Relaxed surfaces of CuMn4GaSe8 (F-43m)

Miller indices refer to the conventional cell with roughly a = 10.6 Å. A slab's termination, or an adsorbate's site, needn't be the most stable one. Unless it was free, the lattice is the bulk crystal's, which may come from another functional.

A (100) slab (2 Cu, 2 Ga, 8 Mn and 16 Se atoms, net moment 32 μB), relaxed in r2SCAN with the first 14 atoms held:
28
Lattice="7.5042 0 0 0 7.5042 0 0 0 23.647" pbc="T T F"
Ga 0 3.752 9.793
Mn 1.94 0 11.074
Mn 5.564 0 11.074
Se 3.752 1.803 11.068
Se 3.752 5.702 11.068
Se 0 1.762 11.201
Se 0 5.743 11.201
Cu 3.752 3.752 12.446
Se 1.762 0 13.692
Se 5.743 0 13.692
Mn 0 1.94 13.818
Se 1.803 3.752 13.825
Se 5.702 3.752 13.825
Mn 0 5.564 13.818
Se 1.953 3.752 8.25
Se 5.551 3.752 8.25
Se 2.126 0 8.299
Se 5.378 0 8.299
Mn 3.752 1.967 8.604
Mn 3.752 5.537 8.604
Cu 0 0 9.183
Ga 3.752 0 15.207
Mn 1.901 3.752 16.295
Mn 5.603 3.752 16.295
Se 0 2.127 16.424
Se 0 5.377 16.424
Se 3.752 2.007 16.679
Se 3.752 5.497 16.679

A (111) slab (2 Cu, 2 Ga, 8 Mn and 16 Se atoms, net moment 32 μB), relaxed in r2SCAN with the first 11 atoms held:
28
Lattice="7.5042 0 0 -3.7521 6.4988 0 0 0 25.6897" pbc="T T F"
Se 1.991 1.149 11.61
Se 5.514 1.149 11.61
Se 3.752 4.2 11.61
Se 0 4.333 11.567
Ga 0 0 12.423
Mn 3.752 2.166 13.267
Cu 0 4.333 13.954
Se 3.752 0.085 14.75
Se 1.949 3.207 14.75
Se 5.555 3.207 14.75
Se 0 0 14.86
Mn 0 4.333 7.35
Cu 0 0 8.297
Se 0 2.245 8.562
Se -1.808 5.376 8.562
Se 1.808 5.376 8.562
Se 3.752 2.166 8.76
Mn -1.866 3.255 10.078
Mn 1.866 3.255 10.078
Mn 0 6.487 10.078
Mn 1.916 1.106 16.255
Mn 5.588 1.106 16.255
Mn 3.752 4.286 16.255
Ga 0 4.333 17.305
Se 3.752 2.166 17.611
Se 0 2.023 17.727
Se -2 5.487 17.727
Se 2 5.487 17.727

A (311) slab (4 Cu, 4 Ga, 16 Mn and 32 Se atoms, net moment 64 μB), relaxed in r2SCAN with the first 21 atoms held:
56
Lattice="7.5042 0 0 -3.7521 12.4443 0 0 0 27.0792" pbc="T T F"
Se 1.762 1.731 11.819
Se 5.743 1.731 11.819
Se 3.752 8.008 11.877
Se 0 7.988 12.015
Cu 3.752 5.657 12.293
Mn -1.94 9.635 12.652
Mn 1.94 9.635 12.652
Mn 0 3.433 12.761
Ga 3.752 1.131 13.093
Se 3.752 11.269 13.414
Se 1.803 5.069 13.54
Se 5.702 5.069 13.54
Se 0 11.175 13.517
Mn 0 6.71 14.306
Se -1.762 8.519 15.019
Se 1.762 8.519 15.019
Se 0 2.351 15.077
Se 3.752 2.332 15.215
Cu 0 0 15.493
Mn 1.812 3.979 15.851
Mn 5.692 3.979 15.851
Se 5.412 4.179 7.375
Mn 4.111 5.86 8.407
Se 2.113 7.397 8.438
Se -1.738 7.687 8.403
Se 3.668 1.418 8.5
Se -0.056 1.304 8.841
Mn 5.517 2.86 9.431
Mn 1.849 2.775 9.508
Mn 3.82 8.974 9.549
Cu 0.029 11.87 9.688
Ga 0.128 6.873 9.796
Se -0.008 4.423 10.275
Se 3.658 4.365 10.288
Se 2.012 10.743 10.291
Se -1.985 10.796 10.301
Mn 3.748 12.43 11.067
Mn -0.011 10.188 15.934
Ga 3.742 8.002 16.367
Se -1.763 11.918 16.617
Se 1.794 11.852 16.611
Se -0.005 5.671 16.689
Se 3.74 5.596 16.842
Mn 3.812 1.03 17.536
Se 1.967 2.702 18.348
Se 5.485 2.835 18.292
Se -0.049 9.209 18.303
Se 3.743 9.035 18.563
Ga -0.105 1.602 18.697
Mn 2.021 5.196 18.66
Cu 0.07 6.945 18.692
Mn -1.936 10.791 18.882
Mn 1.89 10.751 18.9
Se -0.007 12.163 19.737
Se 3.724 12.127 20.057
Se 0.863 5.936 20.551

A (210) slab (5 Cu, 5 Ga, 20 Mn and 40 Se atoms, net moment 80 μB), relaxed in r2SCAN with the first 23 atoms held:
70
Lattice="10.6125 0 0 -5.3063 11.8652 0 0 0 26.2901" pbc="T T F"
Se 4.061 8.935 10.917
Ga 2.653 1.187 11.401
Se -1.246 5.303 11.886
Se -4.061 11.163 12.031
Se 1.378 11.342 11.972
Mn 3.934 11.333 11.974
Mn 1.372 5.36 12.056
Se 3.928 5.363 12.064
Cu 0 9.492 12.588
Mn 6.678 1.759 13.12
Se 9.234 1.757 13.112
Se 6.552 7.821 13.145
Se 1.378 7.643 13.204
Mn 3.934 7.651 13.202
Se 4.061 1.816 13.29
Ga -2.653 5.933 13.775
Se 1.378 4.222 14.345
Mn 3.934 4.214 14.347
Se 4.061 10.049 14.259
Se 6.552 4.044 14.404
Mn -3.934 10.106 14.429
Se -1.378 10.109 14.437
Cu 0 2.373 14.961
Se 1.055 2.378 6.846
Se 4.069 7.866 7.062
Se -1.723 7.779 7.369
Mn 6.402 7.946 7.688
Mn 3.181 2.093 7.898
Cu 0.53 0.582 8.224
Se 3.763 4.404 8.181
Se 1.199 10.268 8.203
Mn 1.259 4.312 8.476
Se -3.83 10.288 8.462
Se -1.235 4.296 8.596
Mn -1.306 9.913 8.597
Ga 2.697 8.449 8.893
Se 4.125 0.483 9.499
Se 1.205 6.55 9.638
Mn -1.417 6.578 9.592
Mn 6.718 0.474 9.679
Se 9.255 0.659 9.658
Se 6.635 6.503 9.684
Cu 5.148 4.629 10.104
Se 6.667 2.831 10.685
Mn -3.96 8.906 10.731
Mn 9.226 2.949 10.789
Se 1.24 3.053 10.813
Se -1.417 8.776 10.838
Se 1.417 0.536 15.467
Se 4.011 6.495 15.496
Mn 3.954 0.474 15.628
Se 6.532 0.637 15.615
Mn 1.404 6.528 15.622
Se -1.232 6.603 15.665
Ga 2.68 10.565 16.249
Se 4.072 2.867 16.615
Mn -1.305 9.001 16.645
Mn 6.819 2.955 16.73
Cu 5.944 6.654 16.847
Se -3.858 8.921 16.773
Se 9.256 2.498 16.94
Se 1.224 8.741 16.963
Mn -1.277 4.869 17.51
Mn -4.086 11.299 17.751
Ga 2.033 3.066 17.903
Se -1.571 11.121 17.863
Se 1.176 5.261 17.97
Se 4.068 11.327 18.034
Se 6.972 4.999 18.151
Se 1.386 1.382 19.316
